Relaxed surfaces of HgZnSTe (R3m)

Miller indices refer to the conventional cell with roughly a = 4.3 Å, c = 20.6 Å. A slab's termination, or an adsorbate's site, needn't be the most stable one. Unless it was free, the lattice is the bulk crystal's, which may come from another functional.

A (11-20) slab (7 Hg, 7 S, 7 Te and 7 Zn atoms), relaxed in r2SCAN:
28
Lattice="7.3219 0 0 -2.485 6.9577 0 0 0 27.0566" pbc="T T F"
Te 2.726 0.922 6.853
S 4.866 4.392 7.087
Zn 2.937 3.372 7.613
Hg -2.126 6.821 7.735
Zn 3.862 0.169 9.108
Hg 6.027 3.486 9.152
Te 1.329 4.482 9.276
S 6.045 0.91 9.359
Te 2.624 0.983 11.346
Zn 2.636 3.624 11.411
S 4.821 4.372 11.381
Hg 0.006 0.001 11.502
Zn 3.863 0.141 13.528
S 6.038 0.927 13.528
Hg 6.016 3.549 13.528
Te 1.346 4.467 13.528
Hg 0.006 0.001 15.555
Zn 2.636 3.624 15.646
Te 2.624 0.983 15.71
S 4.821 4.372 15.675
S 6.045 0.91 17.698
Te 1.329 4.482 17.78
Zn 3.862 0.169 17.948
Hg 6.027 3.486 17.905
Hg -2.126 6.821 19.321
Zn 2.937 3.372 19.444
S 4.866 4.392 19.97
Te 2.726 0.922 20.203

A (01-18) slab (7 Hg, 7 S, 7 Te and 7 Zn atoms), relaxed in r2SCAN with the first 12 atoms held:
28
Lattice="4.2655 0 0 0 12.0243 0 0 0 27.196" pbc="T T F"
S 0 1.373 11.367
Hg 2.133 2.877 11.369
Te 0 7.511 11.547
Zn 2.133 9.046 11.593
S 2.133 10.371 13.485
Hg 0 11.875 13.488
Te 2.133 4.485 13.666
Zn 0 6.02 13.711
S 0 7.344 15.603
Hg 2.133 8.849 15.606
Te 0 1.459 15.784
Zn 2.133 2.993 15.829
S 0 7.291 7.034
Te 0 1.482 7.1
Hg 2.133 8.444 7.68
Zn 2.133 2.705 7.838
Hg 0 5.931 9.176
S 2.133 4.428 9.303
Zn 0 0.137 9.357
Te 2.133 10.583 9.451
S 2.133 4.397 17.675
Hg 0 5.937 17.79
Te 2.133 10.447 17.939
Zn 0 12.02 18.015
Hg 2.133 2.463 19.293
Zn 2.133 8.433 19.546
S 0 1.325 19.907
Te 0 7.188 20.284

A (01-15) slab (6 Hg, 6 S, 6 Te and 6 Zn atoms), relaxed in r2SCAN with the first 10 atoms held:
24
Lattice="4.2655 0 0 2.1328 9.2439 0 0 0 29.5759" pbc="T T F"
S 2.133 7.198 11.424
Zn 4.266 3.015 12.641
Te 2.133 1.511 12.948
Hg 2.133 6.203 13.837
S 4.266 4.738 14.179
Zn 2.133 0.555 15.396
Te 2.133 8.294 15.704
Hg 4.266 3.743 16.593
S 2.133 2.278 16.935
Zn 2.133 7.338 18.152
Te 2.133 6.281 7.174
Zn 4.266 7.621 7.629
S 2.133 0.386 8.648
Hg 4.266 1.704 8.951
Zn 2.133 5.604 9.724
Te 4.266 4.101 10.212
Hg 4.266 8.601 11.267
Te 4.266 5.802 18.483
S 2.133 9.169 19.543
Hg 2.133 1.499 19.551
Zn 4.266 4.805 21.031
Te 2.133 3.331 21.542
Hg 2.133 7.618 21.571
S 4.266 6.688 22.41

A (02-21) slab (7 Hg, 7 S, 7 Te and 7 Zn atoms), relaxed in r2SCAN with the first 12 atoms held:
28
Lattice="4.2655 0 0 -2.1328 13.8454 0 0 0 26.4431" pbc="T T F"
Zn 2.133 10.268 10.809
S 2.133 12.569 11.015
Hg 0 6.453 11.705
Te 0 9.245 11.954
Zn 2.133 3.181 12.649
S 2.133 5.482 12.855
Hg 2.133 13.211 13.545
Te 0 2.158 13.794
Zn 0 9.939 14.489
S 0 12.24 14.694
Hg 2.133 6.124 15.384
Te 2.133 8.916 15.634
S -0.236 12.906 7.295
Zn 1.831 11.927 7.442
Te 2.651 9.58 8.178
Hg 1.024 7.537 8.532
S -0.539 5.832 9.128
Zn 0.125 3.732 9.475
Hg 0.005 13.342 9.816
Te 2.218 2.424 10.04
S -0.002 4.961 16.337
Zn 0.005 2.491 16.483
Hg 0.002 12.937 17.513
Te 2.138 1.864 17.768
Hg 0.001 6.554 18.129
Zn 2.137 9.701 18.271
S 2.135 11.937 18.386
Te 0.004 8.703 19.592
